Relaxed crystal structures

PrMo2Si2C (P4/mmm), relaxed in r2SCAN:
{"group": "P4/mmm", "cell": {"a": 4.222, "c": 5.448}, "sites": [["Pr", "1a", 0, 0, 0], ["Mo", "2e", 0, 0.5, 0.5], ["Si", "2h", 0.5, 0.5, 0.2228], ["C", "1b", 0, 0, 0.5]]}

HoMoC2 (Pnma), relaxed in r2SCAN:
{"group": "Pnma", "cell": {"a": 5.679, "b": 3.366, "c": 10.731}, "sites": [["Ho", "4c", 0.0872, 0.25, 0.1377], ["Mo", "4c", 0.4001, 0.25, 0.8898], ["C", "4c", 0.1576, 0.25, 0.7528], ["C", "4c", 0.2243, 0.25, 0.4838]]}

CeMo2Si2C (P4/mmm), relaxed in r2SCAN:
{"group": "P4/mmm", "cell": {"a": 4.218, "c": 5.357}, "sites": [["Ce", "1a", 0, 0, 0], ["Mo", "2e", 0, 0.5, 0.5], ["Si", "2h", 0.5, 0.5, 0.2215], ["C", "1b", 0, 0, 0.5]]}

CeMo2Si2C (P4/mmm), relaxed in PBEsol:
{"group": "P4/mmm", "cell": {"a": 4.182, "c": 5.297}, "sites": [["Ce", "1a", 0, 0, 0], ["Mo", "2e", 0, 0.5, 0.5], ["Si", "2h", 0.5, 0.5, 0.2206], ["C", "1b", 0, 0, 0.5]]}

Ho2MoC2 (P42/mnm), relaxed in r2SCAN:
{"group": "P4_2/mnm", "cell": {"a": 5.706, "c": 9.784}, "sites": [["Ho", "8j", 0.2009, 0.2009, 0.3435], ["Mo", "4f", 0.1765, 0.1765, 0], ["C", "4c", 0, 0.5, 0], ["C", "4e", 0, 0, 0.1565]]}
